Relaxed structures from a DFT study of interstitial H near the interface of amorphous Al2O3 on amorphous InGaZn4O7

They can include metastable forms and reference structures, such as a clean host or a free molecule. Learned potentials proposed many of the starting structures, and made any amorphous part.

A periodic cell (Al104Ga22HIn22O310Zn88, charge -1), relaxed in HSE06:
547
Lattice="11 11 0 -11 11 0 0 0 25.5228" pbc="T T T"
Zn 3.553 4.38 0.029
Al -7.378 12.337 0.012
Zn 0.561 1.317 0.149
O -5.514 14.857 0.139
O -2.416 7.771 0.176
Zn 0.573 12.391 0.171
O -2.393 18.772 0.188
Al -0.311 4.579 0.317
Zn 5.069 8.654 0.338
O 5.463 14.763 0.26
Al -0.416 15.6 0.292
Zn 2.24 6.976 0.357
Zn -0.463 7.9 0.446
Zn -5.825 8.739 0.441
O 7.02 9.733 0.544
Ga -4.338 11.518 0.485
Ga 6.661 11.499 0.478
Zn -0.372 18.877 0.471
O -3.971 9.746 0.566
In -3.392 5.851 0.679
O -7.687 8.928 0.745
In -3.455 16.85 0.671
O 3.179 8.855 0.753
Zn 3.326 14.944 0.762
O 3.172 16.838 1.231
O 2.999 5.61 1.41
O 5.962 7.245 1.367
Zn -2.346 13.301 1.417
Zn 8.654 13.282 1.387
O -4.905 7.235 1.46
O -7.029 12.84 1.671
O 3.918 12.854 1.675
O -0.538 1.538 1.806
O -0.513 12.607 1.817
O -3.151 4.003 2.045
H 1.967 14.758 1.958
O -3.257 14.939 2.034
O -0.102 4.46 2.097
O 0.89 7.593 2.091
In -3.195 8.477 2.12
In 7.753 8.467 2.099
O -4.116 12.344 2.101
O 6.925 12.341 2.08
O -0.362 15.588 2.079
O 0.802 18.638 2.149
In -5.268 14.184 2.239
Zn 1.399 16.755 2.189
In 5.84 14.201 2.305
Zn 4.47 6.528 2.36
Zn -6.483 6.572 2.391
Zn -8.61 8.813 2.477
Zn 1.38 5.688 2.57
O -2.252 6.617 2.564
Zn 2.379 8.901 2.6
O -2.594 17.55 2.574
Zn 10.722 10.868 2.751
Zn -0.265 10.978 2.813
O -1.422 9.4 2.942
O -9.293 10.644 3.005
Ga -7.92 11.934 3.022
Zn 0.526 13.985 3.009
O -1.451 20.337 2.977
Zn 0.36 2.773 3.149
O 1.707 10.684 3.052
Ga 3.086 11.969 3.089
O -6.108 15.875 3.276
O 4.848 15.861 3.292
Zn -0.492 7.707 3.532
In -2.004 4.836 3.64
O -7.185 7.938 3.619
O 3.811 7.921 3.613
O -4.014 9.589 3.638
O 6.987 9.604 3.638
In -2.043 15.809 3.574
Zn -0.436 18.723 3.622
O 2.206 2.419 3.788
O -6.581 11.015 3.857
O 4.457 11.035 3.851
Zn -4.677 11.646 3.854
Zn 6.386 11.64 3.864
O 2.237 13.335 4.032
O 5.794 13.534 4.324
O 1.923 16.525 4.346
O 1.996 5.446 4.438
Zn 5.318 8.943 4.419
Zn -5.694 8.952 4.431
O -5.469 13.547 4.353
In 3.49 3.836 4.607
Ga -2.33 10.025 4.595
Ga 8.684 9.996 4.609
O -0.705 14.412 4.625
In 3.352 14.955 4.615
O -0.748 3.403 4.677
Zn -5.231 5.692 4.821
O -0.7 11.155 4.802
O 10.322 11.172 4.759
Zn -5.183 16.697 4.788
O 0.951 8.38 4.863
O -0.991 6.306 5.036
Zn -9.886 10.372 5.033
O -1.071 17.347 4.986
Zn 2.606 18.321 5.046
O 0.944 19.425 4.951
Zn 2.636 7.303 5.071
Zn 1.072 10.33 5.124
O -3.387 5.041 5.262
O -3.308 11.442 5.345
O -3.385 15.968 5.269
O 7.734 11.397 5.402
O 6.391 7.347 5.537
O -4.655 7.355 5.543
In 0.428 4.824 5.738
Zn 4.267 11.435 5.74
Zn -6.734 11.457 5.744
In 0.387 15.886 5.675
O -2.06 8.62 5.758
O -2.056 19.654 5.843
Ga -2.871 6.865 5.895
Zn -1.533 12.59 5.899
Ga -2.832 17.847 5.881
Zn 9.441 12.508 5.957
O 4.65 15.605 6.055
O -6.335 15.652 6.062
O -5.877 9.74 6.201
O 5.125 9.715 6.192
O -8.595 11.189 6.22
O 2.414 11.178 6.237
In -4.527 14.223 6.17
In 6.488 14.213 6.175
In -0.238 7.931 6.582
O 1.816 3.56 6.689
O 1.801 14.638 6.66
In -0.235 18.998 6.653
O 3.253 18.713 6.837
O 3.255 7.715 6.85
Zn -4.34 10.814 6.907
Zn 6.651 10.787 6.919
Zn 1.533 12.708 6.904
Zn 1.525 1.639 7.043
O 5.389 12.448 7.006
O -5.617 12.462 7.02
O -2.785 13.454 7.137
Zn -5.698 8.105 7.198
Zn 5.324 8.089 7.193
O 8.225 13.468 7.158
O 0.578 6.149 7.426
O 0.554 17.173 7.398
Zn -8.241 9.569 7.466
Zn 2.752 9.567 7.48
O -0.287 1.446 7.622
O 0.746 9.397 7.578
O -0.256 12.489 7.576
O -2.263 6.911 7.72
O -2.271 17.885 7.73
O 0.788 20.368 7.722
Zn 4.689 16.114 7.942
Zn 4.694 5.111 7.952
Zn 2.331 6.786 8.248
O -4.733 15.039 8.183
O 6.271 15.051 8.169
Zn 2.315 17.804 8.242
Ga 1.981 3.822 8.538
O -5.393 6.758 8.526
O 5.608 6.753 8.532
O -4.195 9.698 8.468
O 6.787 9.674 8.481
Zn -1.277 13.859 8.54
Ga 1.971 14.837 8.513
Zn -1.281 2.859 8.561
Zn 0.065 10.853 8.626
Zn -6.748 12.179 8.581
Zn 4.241 12.187 8.559
Zn 0.051 21.834 8.697
Zn -3.679 5.64 8.82
Zn -3.987 13.367 8.794
Zn 7.006 13.377 8.8
Zn -3.678 16.629 8.814
O -7.152 10.298 8.928
O 3.85 10.303 8.926
O -8.428 13.112 8.918
O 2.574 13.133 8.884
Zn -0.743 16.721 8.94
Zn -0.739 5.723 8.951
O 3.132 5.109 9.115
In -2.652 8.525 9.117
In 8.34 8.511 9.117
O 3.126 16.121 9.097
O -2.202 15.467 9.346
O 0.405 4.004 9.432
O -2.204 4.479 9.353
O 0.407 15.018 9.427
O -1.474 10.133 9.699
O 9.5 10.123 9.731
O 2.405 7.718 9.883
O -5.301 12.415 9.934
O 5.687 12.425 9.925
O 2.426 18.694 9.903
Zn -5.281 10.248 10.098
Zn 5.712 10.255 10.098
O -2.421 13.042 10.079
O 8.569 13.05 10.091
O -0.523 7.115 10.276
O -9.816 10.976 10.305
O 1.19 10.974 10.251
O -0.522 18.109 10.275
O -3.449 7.112 10.402
Zn -5.465 7.287 10.387
Zn 5.54 7.288 10.39
O -3.45 18.104 10.411
In -8.143 9.61 10.69
In 2.862 9.618 10.688
Ga -2.425 11.368 10.82
Ga 8.561 11.378 10.839
In -8.835 12.695 11.005
In 2.158 12.704 10.961
Ga -2.572 3.689 11.111
Ga 1.113 7.261 11.071
Ga -2.565 14.681 11.102
Ga 1.111 18.255 11.074
Zn 3.484 5.11 11.221
O 4.774 8.849 11.246
O -6.221 8.851 11.246
Zn 3.477 16.119 11.202
Zn 0.408 4.405 11.393
Zn -0.196 9.976 11.376
O -3.82 10.41 11.395
O 7.155 10.436 11.412
Ga -5.581 13.468 11.401
Ga 5.405 13.477 11.392
O -4.38 14.887 11.37
O 6.611 14.896 11.366
Zn 0.41 15.402 11.389
Zn -0.215 20.97 11.417
O -7.278 14.188 11.527
O 3.708 14.194 11.506
Zn -2.006 6.961 11.716
Zn -2.001 17.96 11.717
O -7.492 11.314 11.822
O 3.487 11.325 11.817
O -1.399 4.941 11.855
O -6.048 6.148 11.937
O 4.956 6.147 11.941
O -1.398 15.935 11.852
O 1.205 8.816 12.041
O 1.203 19.807 12.048
O 1.718 5.767 12.063
O 1.715 16.762 12.069
O 0.734 2.662 12.167
O -1.199 11.413 12.173
O 9.79 11.427 12.189
O 0.733 13.652 12.152
O -1.596 8.642 12.659
O -1.594 19.649 12.66
Zn -4.532 5.303 12.783
Zn -4.522 16.302 12.777
O -2.533 2.648 12.904
O -2.523 13.638 12.903
Zn -6.268 7.852 12.976
Zn 4.734 7.853 12.975
Zn -3.248 9.584 13.036
Zn 7.748 9.587 13.033
Ga -0.809 1.978 13.127
O -5.361 12.633 13.146
O 5.623 12.646 13.14
Ga -0.802 12.961 13.11
Al -6.875 11.537 13.426
Al 4.111 11.545 13.419
O -3.008 6.236 13.63
O -3.001 17.239 13.623
Zn 0.026 8.586 13.687
Zn 0.027 19.58 13.697
Zn -1.336 5.296 13.804
Zn -1.333 16.291 13.8
O 3.013 7.541 13.89
O 3.014 18.537 13.895
Al 2.014 6.077 14.037
Al 2.014 17.073 14.037
O -4.671 8.322 14.121
O 6.335 8.332 14.109
Ga -3.877 13.428 14.119
Ga 7.114 13.428 14.118
Zn 1.559 13.709 14.149
Zn -6.693 14.26 14.065
Zn 4.305 14.256 14.077
Zn 1.564 2.703 14.157
O 2.73 4.438 14.245
O 0.234 6.68 14.249
O 0.236 17.68 14.25
O 4.223 9.998 14.342
O -7.815 12.668 14.28
O 3.175 12.668 14.287
O -4.816 15.07 14.341
O 6.18 15.072 14.348
O 2.736 15.438 14.251
O 0.189 1.264 14.439
O -0.449 3.757 14.402
O -6.777 9.993 14.352
O 0.182 12.268 14.439
O -0.429 14.767 14.402
O -3.788 10.621 14.632
O 7.208 10.64 14.622
O 1.237 9.642 14.836
O 1.239 20.64 14.844
Al 2.853 8.933 14.947
Al -3.445 7.313 14.985
Al -8.146 8.926 14.955
Al -3.442 18.319 14.976
Al -5.218 9.756 15.268
Al 5.783 9.767 15.256
Al -10.634 11.01 15.566
Al 0.366 11.01 15.562
O -3.209 12.884 15.777
O 7.79 12.891 15.774
O -1.991 7.844 15.863
O -1.984 18.842 15.852
O 4.343 5.69 16.021
O 1.834 6.014 16.007
O -1.285 10.433 15.973
O 9.712 10.433 15.967
Al -2.879 11.178 15.996
Al 8.121 11.185 15.989
O 4.348 16.69 16.038
O 1.831 17.007 16.009
Al -0.237 3.789 16.118
Al 0.203 6.712 16.069
Al -0.23 14.795 16.119
Al -5.11 15.778 16.055
Al 5.891 15.771 16.064
Al 0.204 17.712 16.069
Al 2.969 4.432 16.154
O -6.415 14.242 16.16
O 4.583 14.243 16.169
Al 2.967 15.433 16.161
O -4.196 17.379 16.235
O 1.494 3.264 16.269
O -4.182 6.368 16.253
O 1.497 14.262 16.275
O -0.901 5.435 16.597
O -7.832 8.418 16.6
O 3.171 8.427 16.593
O -5.673 11.162 16.568
O 5.319 11.169 16.562
O -0.897 16.437 16.601
O -4.691 8.884 16.723
O 6.336 8.903 16.704
O -3.611 4.155 16.979
Al -1.276 8.971 16.974
O -3.609 15.164 16.97
Al -1.278 19.97 16.966
O 0.325 8.198 17.066
O -10.093 11.545 17.068
O 0.915 11.538 17.064
Al -6.162 12.781 17.112
Al 4.832 12.784 17.123
O 0.322 19.197 17.067
O -1.154 2.883 17.242
O -1.153 13.894 17.242
Al 3.487 6.49 17.406
Al 3.493 17.488 17.42
Al 1.618 2.005 17.536
Al -2.473 5.381 17.533
Al 1.614 13.001 17.537
Al 7.959 13.542 17.526
Al -3.04 13.551 17.52
Al -2.464 16.379 17.537
O -3.272 10.979 17.733
O 7.724 11.008 17.729
Al -4.599 7.451 17.815
Al 6.4 7.462 17.794
Al 1.914 8.662 17.831
Al 1.909 19.656 17.838
O 3.063 4.725 17.941
O -7.716 12.534 17.946
Al -4.931 10.233 17.991
Al 6.068 10.248 17.978
O 3.28 12.538 17.959
O 3.062 15.721 17.953
O -4.836 13.34 18.204
O 6.159 13.344 18.215
O 4.998 6.576 18.441
O -6.002 6.572 18.469
O -3.239 6.594 18.586
O 2.396 7.199 18.621
O -3.236 17.607 18.567
O 2.394 18.192 18.624
O -1.517 9.424 18.676
O -1.526 20.437 18.664
O -8.791 10.041 18.84
O 1.085 2.942 18.927
O 2.204 10.037 18.851
O 1.08 13.936 18.931
Al -0.809 3.079 19.092
O -1.852 4.571 19.085
O -5.001 8.812 19.111
O 5.977 8.827 19.081
O -2.214 12.889 19.065
O 8.789 12.896 19.078
Al -0.818 14.077 19.097
O -1.858 15.575 19.093
Al -2.066 11.132 19.235
Al 8.927 11.137 19.234
O -5.92 11.121 19.331
O 5.079 11.138 19.325
Al -7.678 11.341 19.255
Al 3.318 11.339 19.262
Al 2.497 4.186 19.495
Al 2.479 15.171 19.497
Al -5.279 14.1 19.713
Al 5.719 14.101 19.724
O -4.574 15.695 20.037
O -4.573 4.695 20.06
O 1.118 5.297 20.062
Al -5.834 5.931 20.104
Al 5.171 5.937 20.077
Al -1.008 8.491 20.07
O -7.073 14.1 20.105
O 3.927 14.111 20.128
O 1.112 16.292 20.066
Al -2.841 16.637 20.143
O 0.716 19.419 20.121
Al -1.01 19.507 20.056
Al -2.83 5.61 20.151
O 0.717 8.411 20.16
Al 2.013 6.957 20.329
O -0.335 11.253 20.269
O 10.666 11.255 20.272
Al 1.989 17.956 20.323
Al -9.83 10.148 20.419
Al 1.167 10.145 20.434
O -1.667 6.974 20.472
O -1.659 17.989 20.459
O 3.553 5.571 20.63
Al -5.963 8.64 20.585
Al 5.033 8.641 20.565
O -3.247 10.818 20.552
O 7.748 10.816 20.552
O 3.544 16.583 20.654
O -8.559 11.415 20.793
O 2.442 11.412 20.803
O -0.488 3.041 20.929
Al -4.898 11.344 20.867
Al 6.099 11.344 20.862
O -0.494 14.029 20.931
O -7.695 8.337 20.959
O 3.305 8.323 20.968
O -5.107 13.067 21.134
O 5.896 13.069 21.149
O 5.845 7.16 21.186
O -5.21 7.144 21.258
Al 0.543 4.376 21.419
Al 0.515 15.379 21.423
O -1.518 9.171 21.639
O 5.279 9.991 21.648
O -1.503 20.189 21.626
Al -0.276 1.446 21.656
O -5.699 9.983 21.664
Al -0.255 12.437 21.67
Al -6.746 13.622 21.841
Al 4.269 13.627 21.863
O 2.153 3.76 22.03
O -2.663 5.531 22.017
O 2.13 14.774 22.031
O -2.693 16.574 21.998
O 1.823 6.63 22.13
O 1.794 17.676 22.123
Al -1.982 7.276 22.192
Al -2.589 10.505 22.216
Al 8.408 10.499 22.222
Al -1.982 18.31 22.179
O 0.971 21.021 22.35
O 0.924 10.08 22.365
Al 3.265 5.326 22.499
O -1.766 12.135 22.521
O 9.209 12.159 22.506
Al 3.215 16.305 22.475
Al -8.657 11.308 22.587
Al 2.333 11.326 22.595
Al -8.12 8.129 22.697
Al 2.973 8.056 22.737
O -7.049 12.146 22.769
O 3.944 12.159 22.8
O -6.311 15.074 22.807
O 4.666 15.086 22.836
O 1.048 1.597 22.916
O 1.064 12.629 22.928
O -0.294 15.854 22.927
O -0.252 4.82 22.951
O 7.632 7.931 23.024
O -4.162 11.33 22.974
O 6.826 11.324 22.975
O 4.202 6.814 23.147
Al -5.046 7.205 23.136
Al 5.968 7.216 23.084
O -3.367 7.857 23.059
Al -2.095 4.575 23.344
O -0.567 7.488 23.257
Al -2.108 15.607 23.309
O 4.136 17.848 23.256
O -0.579 18.512 23.266
Al -0.397 9.297 23.37
Al 5.067 10.541 23.378
Al -5.933 10.556 23.383
O -3.484 14.377 23.357
O 7.479 14.395 23.442
Al -0.374 20.308 23.394
O -7.739 9.843 23.467
O 3.247 9.836 23.462
Al -3.106 12.671 23.536
Al 7.865 12.679 23.53
Al 0.808 6.35 23.646
Al 0.771 17.366 23.688
Al 1.629 3.258 23.755
Al 1.642 14.302 23.786
O -2.049 9.94 23.874
O 8.976 9.96 23.877
Al -4.981 15.215 23.993
O 2.207 16.121 24.029
O 2.259 5.079 24.073
O -5.233 8.863 24.094
O 5.739 8.869 24.064
Al 5.925 15.188 24.114
O 1.933 7.857 24.203
O -4.492 16.875 24.208
O 1.932 18.871 24.226
O -4.57 5.859 24.297
Al -3.292 8.879 24.551
Al 7.74 8.879 24.563
O -8.012 13.726 24.754
O 2.986 13.756 24.8
Al -8.857 9.53 25.034
Al 2.099 9.563 24.977
O 0.331 14.193 25.047
O 0.364 3.151 25.064
O -1.93 4.759 25.113
O 0.285 9.514 25.071
O -5.933 11.419 25.061
O 5.051 11.389 25.074
O -2.016 15.746 25.078
Zn 3.151 17.617 25.073
O 0.315 20.55 25.085
O 8.035 12.466 25.243
O -2.97 12.489 25.257
O 0.343 6.149 25.413
O 2.156 11.318 25.429
O 0.304 17.122 25.423
O -8.818 11.312 25.463
Al 3.615 12.318 25.516
